Relaxed structures from a DFT study of Sb on N's site at the inversion domain boundary of the type IDB* on (10-10) in AlN (P63mc)

They can include metastable forms and reference structures, such as a clean host or a free molecule. Learned potentials proposed many of the starting structures, and made any amorphous part.

A guest at one site (Al168N167Sb), relaxed in r2SCAN:
336
Lattice="9.3213 0 0 0 9.9579 0 0 0 37.7299" pbc="T T T"
N 0.003 3.003 0.835
N 3.102 3.003 0.835
N 6.213 3.008 0.823
Al 0 4.901 0.83
Al 3.105 4.901 0.83
Al 6.213 4.902 0.82
N 3.107 7.982 0.821
N 6.213 7.982 0.803
N 9.32 7.982 0.821
Al 0.002 9.883 0.815
Al 3.103 9.883 0.815
Al 6.213 9.881 0.774
N 1.553 0.507 1.717
N 4.676 0.52 1.666
N 7.751 0.52 1.666
Al 1.553 2.403 1.736
Al 4.662 2.419 1.721
Al 7.765 2.419 1.721
N 1.553 5.488 1.725
N 4.664 5.487 1.72
N 7.762 5.487 1.72
Al 1.553 7.391 1.714
Al 4.667 7.384 1.698
Al 7.759 7.384 1.698
Al 4.699 9.881 3.429
Al 7.727 9.881 3.429
N 1.553 2.975 3.539
N 4.665 2.997 3.521
N 7.762 2.997 3.521
Al 1.553 4.874 3.516
Al 4.67 4.89 3.517
Al 7.756 4.89 3.517
N 1.553 7.979 3.509
N 4.675 7.981 3.482
N 7.751 7.981 3.482
Al 1.553 9.882 3.52
N 3.177 0.512 4.318
N 9.25 0.512 4.318
Al 3.121 7.344 4.346
Al 9.306 7.344 4.346
N 6.213 0.505 4.401
Al 6.213 2.415 4.422
N 3.109 5.474 4.385
N 6.213 5.493 4.435
N 9.318 5.474 4.385
Al 6.213 7.389 4.404
Al 3.113 2.421 4.45
Al 9.314 2.421 4.45
Al 3.464 9.723 6
Al 8.963 9.723 6
N 3.201 7.857 6.133
N 9.225 7.857 6.133
N 6.213 3.019 6.219
N 3.141 3.125 6.223
N 9.285 3.125 6.223
Al 6.213 4.898 6.247
Al 3.141 5.002 6.221
Al 9.285 5.002 6.221
N 6.213 8.012 6.2
Al 6.213 9.905 6.228
N 4.734 0.537 7.108
N 7.693 0.537 7.108
Al 4.652 2.463 7.105
Al 7.775 2.463 7.105
N 1.553 5.485 7.129
N 4.692 5.498 7.148
N 7.735 5.498 7.148
Al 4.7 7.385 7.105
Al 7.726 7.385 7.105
Al 1.553 7.532 7.097
Sb 1.553 0.357 7.196
Al 1.553 2.845 7.2
Al 4.645 0.649 9.014
Al 7.781 0.649 9.014
N 4.648 2.572 8.997
N 7.778 2.572 8.997
Al 1.553 5.634 9.025
Al 4.67 5.65 9.026
Al 7.757 5.65 9.026
N 1.553 7.523 9.018
N 4.657 7.58 8.987
N 7.769 7.58 8.987
N 1.553 2.748 9.136
Al 1.553 0.861 9.482
N 6.213 0.089 9.896
Al 3.155 3.226 9.934
Al 6.213 3.151 9.864
Al 9.272 3.226 9.934
N 3.131 5.096 9.913
N 6.213 5.052 9.899
N 9.295 5.096 9.913
Al 0.01 8.161 9.881
Al 3.095 8.161 9.881
Al 6.213 8.161 9.868
N 3.158 0.102 10.04
N 9.269 0.102 10.04
Al 6.213 0.682 11.699
N 3.118 2.59 11.724
N 6.213 2.583 11.684
N 9.308 2.59 11.724
Al 3.11 5.683 11.705
Al 6.213 5.663 11.691
Al 9.316 5.683 11.705
N 3.108 7.573 11.696
N 6.213 7.562 11.675
N 9.318 7.573 11.696
Al 3.155 0.691 11.802
Al 9.271 0.691 11.802
N 1.553 0.107 12.624
N 4.695 0.087 12.644
N 7.732 0.087 12.644
Al 1.553 3.183 12.6
Al 4.674 3.18 12.604
Al 7.753 3.18 12.604
N 1.553 5.081 12.589
N 4.664 5.078 12.595
N 7.762 5.078 12.595
Al 4.667 8.148 12.591
Al 7.759 8.148 12.591
Al 1.553 8.158 12.59
Al 1.552 0.687 14.414
Al 4.674 0.682 14.42
Al 7.752 0.682 14.42
N 1.553 2.586 14.394
N 4.665 2.583 14.396
N 7.761 2.583 14.396
Al 1.552 5.664 14.384
Al 4.662 5.662 14.388
Al 7.764 5.662 14.388
N 1.553 7.563 14.385
N 4.662 7.558 14.387
N 7.764 7.558 14.387
N 3.109 0.091 15.292
N 6.213 0.085 15.314
N 9.317 0.091 15.292
Al 3.108 3.172 15.285
Al 6.213 3.173 15.294
Al 9.319 3.172 15.285
N 3.106 5.07 15.278
N 6.213 5.07 15.284
N 9.32 5.07 15.278
Al 3.108 8.148 15.28
Al 6.213 8.145 15.287
Al 9.319 8.148 15.28
Al 3.107 0.676 17.082
Al 6.213 0.676 17.094
Al 9.319 0.676 17.082
N 3.107 2.575 17.075
N 6.213 2.575 17.082
N 9.32 2.575 17.075
Al 3.106 5.655 17.07
Al 6.213 5.655 17.075
Al 9.32 5.655 17.07
N 3.106 7.554 17.071
N 6.213 7.551 17.076
N 9.32 7.554 17.071
N 1.552 0.082 17.969
N 4.658 0.082 17.975
N 7.769 0.082 17.975
Al 1.553 3.164 17.966
Al 4.659 3.164 17.97
Al 7.768 3.164 17.97
N 1.553 5.062 17.962
N 4.658 5.062 17.964
N 7.768 5.062 17.964
Al 1.553 8.141 17.964
Al 4.659 8.141 17.967
Al 7.767 8.141 17.967
Al 1.553 0.668 19.759
Al 4.659 0.668 19.762
Al 7.768 0.668 19.762
N 1.553 2.567 19.756
N 4.659 2.567 19.759
N 7.767 2.567 19.759
Al 1.553 5.647 19.754
Al 4.659 5.647 19.756
Al 7.767 5.647 19.756
N 1.553 7.546 19.754
N 4.659 7.545 19.756
N 7.767 7.545 19.756
N 0 0.075 20.65
N 3.105 0.075 20.65
N 6.213 0.075 20.65
Al 0 3.156 20.648
Al 3.105 3.156 20.648
Al 6.213 3.156 20.649
N 0 5.054 20.646
N 3.105 5.054 20.646
N 6.213 5.054 20.646
Al -0.001 8.134 20.647
Al 3.106 8.134 20.647
Al 6.213 8.134 20.647
Al -0.001 0.659 22.441
Al 3.106 0.659 22.441
Al 6.213 0.659 22.441
N -0.001 2.559 22.438
N 3.106 2.559 22.438
N 6.213 2.559 22.438
Al -0.001 5.638 22.438
Al 3.106 5.638 22.438
Al 6.213 5.638 22.438
N -0.001 7.538 22.437
N 3.106 7.538 22.437
N 6.213 7.538 22.437
N 1.553 0.067 23.329
N 4.659 0.067 23.328
N 7.767 0.067 23.328
Al 1.553 3.151 23.324
Al 4.66 3.151 23.324
Al 7.767 3.151 23.324
N 1.553 5.046 23.327
N 4.66 5.046 23.327
N 7.767 5.046 23.327
Al 1.553 8.129 23.323
Al 4.66 8.129 23.323
Al 7.767 8.129 23.323
Al 1.553 0.656 25.126
Al 4.66 0.656 25.126
Al 7.767 0.656 25.126
N 1.553 2.544 25.115
N 4.66 2.544 25.114
N 7.767 2.544 25.114
Al 1.553 5.635 25.125
Al 4.66 5.634 25.125
Al 7.767 5.634 25.125
N 1.553 7.523 25.114
N 4.66 7.523 25.114
N 7.767 7.523 25.114
N 3.106 0.069 25.983
N 6.213 0.069 25.983
N 9.32 0.069 25.983
Al 3.106 3.129 25.977
Al 6.213 3.129 25.977
Al 9.32 3.129 25.977
N 3.106 5.048 25.983
N 6.213 5.048 25.983
N 9.32 5.048 25.983
Al 3.106 8.107 25.977
Al 6.213 8.107 25.977
Al 9.32 8.107 25.977
N 3.106 3.025 27.854
N 6.213 3.025 27.854
N 9.32 3.025 27.854
Al 3.106 4.944 27.859
Al 6.213 4.944 27.86
Al 9.32 4.944 27.859
N 3.106 8.004 27.853
N 6.213 8.004 27.853
N 9.32 8.004 27.853
Al 3.106 9.923 27.859
Al 6.213 9.923 27.859
Al 9.32 9.923 27.859
N 1.553 0.55 28.72
N 4.66 0.55 28.721
N 7.767 0.55 28.721
Al 1.553 2.439 28.711
Al 4.66 2.439 28.712
Al 7.767 2.439 28.712
N 1.553 5.529 28.722
N 4.66 5.529 28.723
N 7.767 5.529 28.723
Al 1.553 7.417 28.71
Al 4.66 7.417 28.711
Al 7.767 7.417 28.711
N 1.553 3.027 30.509
N 4.66 3.027 30.509
N 7.767 3.027 30.509
Al 1.553 4.922 30.513
Al 4.66 4.922 30.514
Al 7.767 4.922 30.514
N 1.553 8.006 30.507
N 4.66 8.006 30.508
N 7.767 8.006 30.508
Al 1.553 9.902 30.51
Al 4.66 9.902 30.512
Al 7.767 9.902 30.512
N 0 0.535 31.396
N 3.105 0.535 31.396
N 6.213 0.535 31.397
Al -0.001 2.435 31.398
Al 3.106 2.435 31.398
Al 6.213 2.435 31.399
N -0.001 5.514 31.4
N 3.106 5.514 31.4
N 6.213 5.514 31.4
Al 0 7.413 31.396
Al 3.106 7.413 31.396
Al 6.213 7.414 31.397
N 0 3.02 33.19
N 3.105 3.02 33.19
N 6.213 3.019 33.192
Al 0 4.917 33.19
Al 3.105 4.917 33.19
Al 6.213 4.917 33.19
N 0 7.998 33.187
N 3.105 7.998 33.187
N 6.213 7.998 33.188
Al 0.001 9.896 33.184
Al 3.105 9.896 33.184
Al 6.213 9.897 33.186
N 1.553 0.527 34.077
N 4.657 0.528 34.072
N 7.769 0.528 34.072
Al 1.553 2.426 34.083
Al 4.658 2.426 34.081
Al 7.768 2.426 34.081
N 1.553 5.506 34.083
N 4.659 5.506 34.081
N 7.768 5.506 34.081
Al 1.553 7.404 34.079
Al 4.658 7.404 34.076
Al 7.768 7.404 34.076
N 1.553 3.012 35.875
N 4.657 3.012 35.873
N 7.77 3.012 35.873
Al 1.553 4.91 35.874
Al 4.658 4.909 35.871
Al 7.769 4.909 35.871
N 1.553 7.99 35.869
N 4.657 7.99 35.865
N 7.77 7.99 35.865
Al 1.553 9.889 35.865
Al 4.655 9.89 35.858
Al 7.771 9.89 35.858
N 6.213 0.523 36.731
Al 6.213 7.394 36.748
N 0.001 0.52 36.756
N 3.104 0.52 36.756
Al 0.001 2.419 36.769
Al 3.105 2.419 36.769
Al 6.213 2.421 36.76
N 3.106 5.497 36.768
N 6.213 5.497 36.759
N 9.32 5.497 36.768
Al 0 7.396 36.76
Al 3.106 7.396 36.76

A guest at one site (Al168N167Sb), relaxed in r2SCAN:
336
Lattice="9.3213 0 0 0 9.9579 0 0 0 37.7299" pbc="T T T"
N 0 3.053 0.804
N 3.134 3.059 0.792
N 6.187 3.059 0.792
Al 0 4.957 0.826
Al 3.115 4.956 0.827
Al 6.206 4.956 0.827
N 0 8.033 0.836
N 3.115 8.032 0.823
N 6.206 8.032 0.823
Al 0 9.932 0.827
Al 3.116 9.929 0.821
Al 6.205 9.929 0.821
N 1.562 0.572 1.708
N 4.661 0.564 1.736
N 7.759 0.572 1.708
Al 1.587 2.472 1.651
Al 4.661 2.468 1.73
Al 7.734 2.472 1.651
N 1.56 5.544 1.714
N 4.661 5.542 1.74
N 7.762 5.544 1.714
Al 1.564 7.438 1.716
Al 4.661 7.442 1.733
Al 7.757 7.438 1.716
N 1.592 3.055 3.421
N 7.729 3.055 3.421
N 4.661 3.049 3.531
Al 4.661 4.944 3.54
Al 1.537 4.973 3.523
Al 7.784 4.973 3.523
N 4.661 8.032 3.527
N 1.605 8.054 3.498
N 7.716 8.054 3.498
Al 1.601 9.923 3.497
Al 4.661 9.941 3.536
Al 7.72 9.923 3.497
Al 0 2.324 4.083
N 0 5.725 4.326
Al 0 7.59 4.338
N 0 0.455 4.363
N 3.109 0.581 4.448
N 6.212 0.581 4.448
Al 3.098 2.482 4.437
Al 6.223 2.482 4.437
N 3.1 5.523 4.441
N 6.221 5.523 4.441
Al 3.117 7.424 4.428
Al 6.204 7.424 4.428
Al 0 5.642 6.214
N 0 8.023 6.228
N 3.159 8.053 6.208
N 6.162 8.053 6.209
Al 3.158 9.904 6.233
Al 6.163 9.904 6.233
Al 0 0.04 6.252
N 3.175 3.057 6.261
N 6.146 3.057 6.261
Sb 0 3.23 6.288
Al 3.085 4.966 6.265
Al 6.236 4.966 6.265
N 4.661 5.515 7.124
N 1.63 5.752 7.13
N 7.691 5.752 7.13
Al 4.661 7.419 7.118
N 1.617 0.376 7.215
N 7.704 0.376 7.215
N 4.661 0.568 7.156
Al 4.661 2.487 7.151
Al 1.621 7.64 7.177
Al 7.7 7.64 7.177
Al 1.871 2.273 7.319
Al 7.45 2.273 7.319
Al 4.661 0.63 9.048
N 4.661 2.556 9.042
Al 4.661 5.598 9.006
Al 1.559 5.676 8.994
Al 7.763 5.676 8.994
N 4.661 7.519 9.011
Al 1.567 0.521 9.118
Al 7.754 0.521 9.118
N 1.621 2.431 9.146
N 7.7 2.431 9.146
N 1.557 7.606 9.068
N 7.764 7.606 9.068
N 0 5.018 9.845
Al 0 3.1 9.853
N 3.096 5.027 9.887
N 6.225 5.027 9.887
Al 0 8.111 9.948
Al 3.136 8.104 9.925
Al 6.185 8.104 9.925
N 0 0.022 9.964
N 3.147 0.02 9.952
N 6.174 0.02 9.952
Al 3.124 3.132 9.953
Al 6.197 3.132 9.953
Al 3.119 0.642 11.731
Al 6.202 0.642 11.731
Al 0 0.658 11.732
N 3.123 2.54 11.739
N 6.198 2.54 11.739
N 0 2.552 11.694
Al 0 5.595 11.675
Al 3.106 5.616 11.696
Al 6.215 5.616 11.696
N 0 7.493 11.718
N 3.114 7.508 11.714
N 6.208 7.508 11.714
N 1.555 0.046 12.604
N 4.661 0.042 12.624
N 7.766 0.046 12.604
Al 1.551 3.126 12.596
Al 4.661 3.132 12.63
Al 7.77 3.126 12.596
N 1.553 5.024 12.582
N 4.661 5.029 12.591
N 7.769 5.024 12.582
Al 1.555 8.1 12.599
Al 4.661 8.102 12.611
Al 7.767 8.1 12.599
Al 1.554 0.639 14.395
Al 4.661 0.64 14.407
Al 7.767 0.639 14.395
N 1.552 2.538 14.391
N 4.661 2.538 14.412
N 7.769 2.538 14.391
Al 1.552 5.617 14.378
Al 4.661 5.619 14.386
Al 7.769 5.617 14.378
N 1.555 7.516 14.39
N 4.661 7.515 14.399
N 7.767 7.516 14.39
N 0 0.048 15.283
N 3.105 0.048 15.289
N 6.216 0.048 15.289
Al 0 3.13 15.282
Al 3.103 3.13 15.288
Al 6.218 3.13 15.288
N 0 5.028 15.274
N 3.105 5.028 15.276
N 6.216 5.028 15.276
Al 0 8.107 15.28
Al 3.106 8.107 15.285
Al 6.216 8.107 15.285
Al 0 0.641 17.073
Al 3.106 0.642 17.077
Al 6.215 0.642 17.077
N 0 2.541 17.073
N 3.105 2.541 17.077
N 6.216 2.541 17.077
Al 0 5.62 17.066
Al 3.106 5.62 17.068
Al 6.215 5.62 17.068
N 0 7.519 17.071
N 3.106 7.518 17.074
N 6.215 7.518 17.074
N 1.552 0.051 17.966
N 4.661 0.052 17.965
N 7.769 0.051 17.966
Al 1.552 3.133 17.965
Al 4.661 3.132 17.964
Al 7.769 3.133 17.965
N 1.553 5.031 17.96
N 4.661 5.031 17.959
N 7.769 5.031 17.96
Al 1.553 8.111 17.964
Al 4.661 8.111 17.964
Al 7.768 8.111 17.964
Al 1.553 0.644 19.754
Al 4.661 0.645 19.754
Al 7.768 0.644 19.754
N 1.553 2.543 19.755
N 4.661 2.543 19.755
N 7.768 2.543 19.755
Al 1.553 5.623 19.751
Al 4.661 5.623 19.75
Al 7.768 5.623 19.751
N 1.553 7.522 19.754
N 4.661 7.522 19.754
N 7.768 7.522 19.754
N 0 0.054 20.646
N 3.107 0.055 20.645
N 6.214 0.055 20.645
Al 0 3.136 20.645
Al 3.107 3.136 20.644
Al 6.214 3.136 20.644
N 0 5.034 20.643
N 3.107 5.034 20.642
N 6.214 5.034 20.642
Al 0 8.114 20.645
Al 3.107 8.114 20.644
Al 6.214 8.114 20.644
Al 0 0.646 22.436
Al 3.107 0.646 22.435
Al 6.214 0.646 22.435
N 0 2.546 22.436
N 3.107 2.546 22.435
N 6.214 2.546 22.435
Al 0 5.625 22.434
Al 3.107 5.625 22.434
Al 6.214 5.625 22.434
N 0 7.525 22.435
N 3.107 7.525 22.435
N 6.214 7.525 22.435
N 1.554 0.058 23.325
N 4.661 0.058 23.325
N 7.768 0.058 23.325
Al 1.554 3.141 23.32
Al 4.661 3.141 23.32
Al 7.768 3.141 23.32
N 1.554 5.037 23.324
N 4.661 5.037 23.324
N 7.768 5.037 23.324
Al 1.554 8.12 23.32
Al 4.661 8.12 23.32
Al 7.768 8.12 23.32
Al 1.554 0.653 25.121
Al 4.661 0.653 25.121
Al 7.768 0.653 25.121
N 1.554 2.542 25.113
N 4.661 2.542 25.113
N 7.768 2.542 25.113
Al 1.554 5.633 25.12
Al 4.661 5.633 25.12
Al 7.768 5.633 25.12
N 1.554 7.521 25.113
N 4.661 7.521 25.113
N 7.768 7.521 25.113
N 0 0.07 25.979
N 3.107 0.07 25.979
N 6.214 0.07 25.979
Al 0 3.13 25.974
Al 3.107 3.13 25.975
Al 6.214 3.13 25.975
N 0 5.049 25.978
N 3.107 5.049 25.979
N 6.214 5.049 25.979
Al 0 8.108 25.975
Al 3.107 8.108 25.975
Al 6.214 8.108 25.975
N 0 3.034 27.851
N 3.107 3.034 27.851
N 6.214 3.034 27.851
Al 0 4.953 27.855
Al 3.107 4.953 27.855
Al 6.214 4.953 27.855
N 0 8.012 27.852
N 3.107 8.012 27.852
N 6.214 8.012 27.852
Al 0 9.932 27.855
Al 3.107 9.932 27.856
Al 6.214 9.932 27.856
N 1.553 0.562 28.718
N 4.661 0.562 28.718
N 7.768 0.562 28.718
Al 1.553 2.45 28.708
Al 4.661 2.45 28.708
Al 7.768 2.45 28.708
N 1.553 5.541 28.718
N 4.661 5.541 28.718
N 7.768 5.541 28.718
Al 1.553 7.429 28.71
Al 4.661 7.429 28.71
Al 7.768 7.429 28.71
N 1.553 3.046 30.504
N 4.661 3.046 30.504
N 7.769 3.046 30.504
Al 1.553 4.942 30.51
Al 4.661 4.942 30.51
Al 7.768 4.942 30.51
N 1.553 8.024 30.507
N 4.661 8.024 30.507
N 7.768 8.024 30.507
Al 1.553 9.92 30.51
Al 4.661 9.92 30.51
Al 7.768 9.92 30.51
N 0 0.557 31.397
N 3.107 0.557 31.395
N 6.215 0.557 31.395
Al 0 2.457 31.395
Al 3.106 2.457 31.392
Al 6.215 2.457 31.392
N 0 5.536 31.398
N 3.107 5.537 31.395
N 6.215 5.537 31.395
Al 0 7.436 31.398
Al 3.106 7.436 31.396
Al 6.215 7.436 31.396
N 0 3.049 33.186
N 3.105 3.049 33.181
N 6.216 3.049 33.181
Al 0 4.947 33.189
Al 3.106 4.948 33.186
Al 6.215 4.948 33.186
N 0 8.027 33.19
N 3.106 8.027 33.188
N 6.215 8.027 33.188
Al 0 9.926 33.189
Al 3.106 9.925 33.186
Al 6.215 9.925 33.186
N 1.554 0.56 34.079
N 4.661 0.56 34.074
N 7.767 0.56 34.079
Al 1.554 2.459 34.074
Al 4.661 2.459 34.066
Al 7.767 2.459 34.074
N 1.554 5.539 34.08
N 4.661 5.54 34.075
N 7.767 5.539 34.08
Al 1.553 7.438 34.082
Al 4.661 7.438 34.077
Al 7.768 7.438 34.082
N 4.661 3.054 35.847
N 1.556 3.051 35.863
N 7.765 3.051 35.863
Al 1.555 4.952 35.872
Al 4.661 4.952 35.865
Al 7.766 4.952 35.872
N 1.554 8.03 35.874
N 4.661 8.03 35.866
N 7.768 8.03 35.874
Al 1.555 9.928 35.871
Al 4.661 9.927 35.863
Al 7.767 9.928 35.871
Al 0 2.461 36.747
Al 3.118 2.462 36.743
Al 6.203 2.462 36.743
N 0 0.561 36.763
N 3.111 0.563 36.76
N 6.21 0.563 36.76
N 0 5.544 36.763
N 3.11 5.543 36.762
N 6.211 5.543 36.762
Al 0 7.442 36.769
Al 3.11 7.44 36.763
Al 6.211 7.44 36.763

A guest at one site (Al168N167Sb), relaxed in r2SCAN:
336
Lattice="9.3213 0 0 0 9.9579 0 0 0 37.7299" pbc="T T T"
N 0 3.012 0.847
N 3.114 3.028 0.823
N 6.207 3.028 0.823
Al 0 4.912 0.825
Al 3.116 4.921 0.823
Al 6.205 4.921 0.823
N 0 8.021 0.828
N 3.121 8.011 0.809
N 6.2 8.011 0.809
Al 0 9.922 0.835
Al 3.144 9.911 0.75
Al 6.177 9.911 0.75
N 1.623 0.539 1.64
N 7.698 0.539 1.64
N 4.661 0.534 1.711
Al 4.661 2.444 1.734
N 1.557 5.528 1.687
N 4.661 5.516 1.746
N 7.764 5.528 1.687
Al 1.562 7.396 1.675
Al 4.661 7.414 1.728
Al 7.759 7.396 1.675
Al 1.565 2.455 1.755
Al 7.756 2.455 1.754
Al 1.854 9.754 3.343
Al 7.467 9.754 3.343
N 4.661 3.023 3.535
N 1.624 3.196 3.497
N 7.697 3.196 3.497
Al 4.661 4.912 3.548
Al 1.617 5.064 3.508
Al 7.704 5.064 3.508
N 1.62 7.884 3.493
N 7.701 7.884 3.493
N 4.661 8.017 3.524
Al 4.661 9.92 3.524
N 3.178 0.54 4.434
N 6.143 0.54 4.434
Al 3.09 2.45 4.427
Al 6.231 2.45 4.427
Sb 0 0.653 4.512
Al 0 3.066 4.455
N 0 5.496 4.464
N 3.146 5.527 4.482
N 6.175 5.527 4.482
Al 3.15 7.393 4.462
Al 6.171 7.393 4.462
Al 0 7.502 4.453
N 3.096 3.011 6.248
N 6.225 3.011 6.248
N 3.111 8.024 6.245
N 6.21 8.024 6.245
Al 3.118 4.906 6.274
Al 6.204 4.907 6.274
Al 3.099 9.918 6.26
Al 6.223 9.918 6.26
N 0 3.192 6.362
Al 0 5.05 6.358
N 0 7.89 6.354
Al 0 9.736 6.718
N 4.661 0.522 7.142
Al 4.661 2.434 7.121
N 4.661 5.509 7.147
Al 4.661 7.441 7.132
Al 1.536 2.455 7.151
Al 7.785 2.455 7.151
N 1.604 5.519 7.176
N 7.718 5.519 7.176
Al 1.607 7.402 7.167
Al 7.715 7.402 7.167
N 1.608 0.51 7.28
N 7.713 0.51 7.28
Al 4.661 0.637 9.029
N 1.557 2.584 9.047
N 4.661 2.561 9.011
N 7.764 2.584 9.047
Al 4.661 5.623 9.027
N 1.561 7.542 9.044
N 4.661 7.546 9.015
N 7.76 7.542 9.044
Al 1.587 0.676 9.12
Al 7.734 0.676 9.12
Al 1.566 5.617 9.054
Al 7.756 5.617 9.054
N 0 0.063 9.923
N 3.131 0.058 9.945
N 6.19 0.058 9.945
Al 0 3.161 9.901
Al 3.118 3.153 9.896
Al 6.203 3.153 9.896
N 0 5.048 9.909
N 3.119 5.04 9.915
N 6.202 5.04 9.915
Al 0 8.123 9.903
Al 3.114 8.129 9.903
Al 6.207 8.129 9.903
Al 0 0.661 11.719
Al 3.12 0.662 11.725
Al 6.202 0.662 11.725
N 0 2.558 11.7
N 3.112 2.558 11.699
N 6.209 2.558 11.699
Al 0 5.642 11.705
Al 3.112 5.639 11.706
Al 6.21 5.639 11.706
N 0 7.537 11.702
N 3.111 7.534 11.701
N 6.21 7.534 11.701
N 1.556 0.067 12.598
N 4.661 0.064 12.617
N 7.765 0.067 12.598
Al 1.556 3.146 12.589
Al 4.661 3.148 12.596
Al 7.766 3.146 12.589
N 1.554 5.046 12.589
N 4.661 5.046 12.598
N 7.767 5.046 12.589
Al 1.556 8.125 12.591
Al 4.661 8.123 12.598
Al 7.765 8.125 12.591
Al 1.554 0.657 14.389
Al 4.661 0.658 14.399
Al 7.767 0.657 14.389
N 1.554 2.556 14.382
N 4.661 2.556 14.388
N 7.767 2.556 14.382
Al 1.554 5.636 14.382
Al 4.661 5.636 14.387
Al 7.767 5.636 14.382
N 1.554 7.534 14.383
N 4.661 7.533 14.389
N 7.767 7.534 14.383
N 0 0.065 15.277
N 3.105 0.065 15.282
N 6.216 0.065 15.282
Al 0 3.146 15.274
Al 3.106 3.146 15.277
Al 6.215 3.146 15.277
N 0 5.044 15.273
N 3.106 5.044 15.276
N 6.215 5.044 15.276
Al 0 8.124 15.275
Al 3.106 8.124 15.278
Al 6.215 8.124 15.278
Al 0 0.655 17.067
Al 3.106 0.655 17.07
Al 6.215 0.655 17.07
N 0 2.554 17.065
N 3.107 2.554 17.067
N 6.215 2.554 17.067
Al 0 5.634 17.064
Al 3.107 5.634 17.066
Al 6.215 5.634 17.066
N 0 7.532 17.065
N 3.107 7.532 17.068
N 6.215 7.532 17.068
N 1.553 0.063 17.959
N 4.661 0.063 17.959
N 7.769 0.063 17.959
Al 1.553 3.144 17.958
Al 4.661 3.144 17.958
Al 7.768 3.144 17.958
N 1.553 5.042 17.956
N 4.661 5.042 17.956
N 7.768 5.042 17.956
Al 1.553 8.123 17.958
Al 4.661 8.122 17.958
Al 7.768 8.123 17.958
Al 1.553 0.653 19.748
Al 4.661 0.653 19.748
Al 7.768 0.653 19.748
N 1.553 2.552 19.748
N 4.661 2.552 19.748
N 7.768 2.552 19.748
Al 1.553 5.632 19.747
Al 4.661 5.632 19.747
Al 7.768 5.632 19.747
N 1.553 7.53 19.748
N 4.661 7.53 19.748
N 7.768 7.53 19.748
N 0 0.061 20.639
N 3.107 0.061 20.638
N 6.214 0.061 20.638
Al 0 3.142 20.639
Al 3.107 3.142 20.638
Al 6.214 3.142 20.638
N 0 5.04 20.638
N 3.107 5.04 20.638
N 6.214 5.04 20.638
Al 0 8.121 20.639
Al 3.107 8.121 20.638
Al 6.214 8.121 20.638
Al 0 0.65 22.43
Al 3.107 0.65 22.43
Al 6.214 0.65 22.43
N 0 2.55 22.429
N 3.107 2.55 22.429
N 6.214 2.55 22.429
Al 0 5.629 22.43
Al 3.107 5.629 22.429
Al 6.214 5.629 22.429
N 0 7.528 22.429
N 3.107 7.528 22.429
N 6.214 7.528 22.429
N 1.554 0.06 23.319
N 4.661 0.06 23.319
N 7.768 0.06 23.319
Al 1.554 3.143 23.315
Al 4.661 3.143 23.315
Al 7.768 3.143 23.315
N 1.554 5.039 23.319
N 4.661 5.039 23.319
N 7.768 5.039 23.319
Al 1.554 8.122 23.315
Al 4.661 8.122 23.315
Al 7.768 8.122 23.315
Al 1.554 0.652 25.116
Al 4.661 0.652 25.116
Al 7.768 0.652 25.116
N 1.554 2.54 25.107
N 4.661 2.54 25.107
N 7.768 2.54 25.107
Al 1.554 5.631 25.116
Al 4.661 5.631 25.116
Al 7.768 5.631 25.116
N 1.554 7.519 25.106
N 4.661 7.519 25.106
N 7.767 7.519 25.106
N 0 0.067 25.973
N 3.107 0.067 25.973
N 6.214 0.067 25.973
Al 0 3.127 25.969
Al 3.107 3.127 25.97
Al 6.214 3.127 25.97
N 0 5.046 25.974
N 3.107 5.046 25.975
N 6.214 5.046 25.975
Al 0 8.105 25.968
Al 3.107 8.105 25.969
Al 6.214 8.105 25.969
N 0 3.028 27.846
N 3.107 3.027 27.847
N 6.214 3.027 27.847
N 0 8.006 27.845
N 3.107 8.006 27.846
N 6.214 8.006 27.846
Al 0 9.926 27.849
Al 3.107 9.926 27.85
Al 6.214 9.926 27.85
Al 0 4.947 27.851
Al 3.107 4.947 27.852
Al 6.214 4.947 27.852
N 1.553 0.554 28.711
N 4.661 0.554 28.712
N 7.768 0.554 28.711
Al 1.553 2.443 28.704
Al 4.661 2.443 28.705
Al 7.768 2.443 28.704
N 1.553 5.533 28.714
N 4.661 5.533 28.715
N 7.768 5.533 28.714
Al 1.553 7.421 28.703
Al 4.661 7.421 28.704
Al 7.768 7.421 28.703
N 1.552 3.035 30.501
N 4.661 3.035 30.503
N 7.769 3.035 30.501
Al 1.553 4.93 30.507
Al 4.661 4.93 30.507
Al 7.768 4.93 30.507
N 1.552 8.013 30.5
N 4.661 8.013 30.501
N 7.769 8.013 30.5
Al 1.552 9.909 30.502
Al 4.661 9.91 30.503
Al 7.769 9.909 30.502
N 0 0.545 31.389
N 3.105 0.545 31.385
N 6.216 0.545 31.385
Al 0 2.445 31.393
Al 3.106 2.445 31.391
Al 6.215 2.445 31.391
N 0 5.524 31.395
N 3.106 5.524 31.392
N 6.215 5.524 31.392
Al 0 7.423 31.392
Al 3.106 7.423 31.389
Al 6.215 7.423 31.389
N 0 3.033 33.186
N 3.104 3.033 33.184
N 6.217 3.033 33.184
Al 0 4.931 33.187
Al 3.105 4.931 33.183
Al 6.216 4.931 33.183
N 0 8.011 33.184
N 3.105 8.012 33.18
N 6.216 8.012 33.18
Al 0 9.91 33.179
Al 3.103 9.911 33.173
Al 6.218 9.911 33.173
N 4.661 0.545 34.046
N 1.551 0.543 34.07
N 7.77 0.543 34.07
Al 1.552 2.442 34.08
Al 4.661 2.443 34.07
Al 7.769 2.442 34.08
N 1.554 5.521 34.079
N 4.661 5.521 34.071
N 7.767 5.521 34.079
Al 1.553 7.42 34.076
Al 4.661 7.418 34.065
Al 7.768 7.42 34.076
Al 4.661 9.907 35.822
N 1.55 3.031 35.874
N 4.661 3.035 35.86
N 7.771 3.031 35.874
Al 1.553 4.929 35.871
Al 4.661 4.928 35.861
Al 7.768 4.929 35.871
N 1.554 8.009 35.868
N 4.661 8.008 35.852
N 7.767 8.009 35.868
Al 1.55 9.91 35.86
Al 7.771 9.91 35.86
N 3.122 0.546 36.713
N 6.199 0.546 36.713
Al 3.113 7.413 36.749
Al 6.208 7.413 36.749
N 0 0.539 36.76
Al 0 2.435 36.775
Al 3.11 2.445 36.759
Al 6.211 2.445 36.759
N 0 5.519 36.766
N 3.112 5.517 36.761
N 6.209 5.517 36.761
Al 0 7.422 36.762
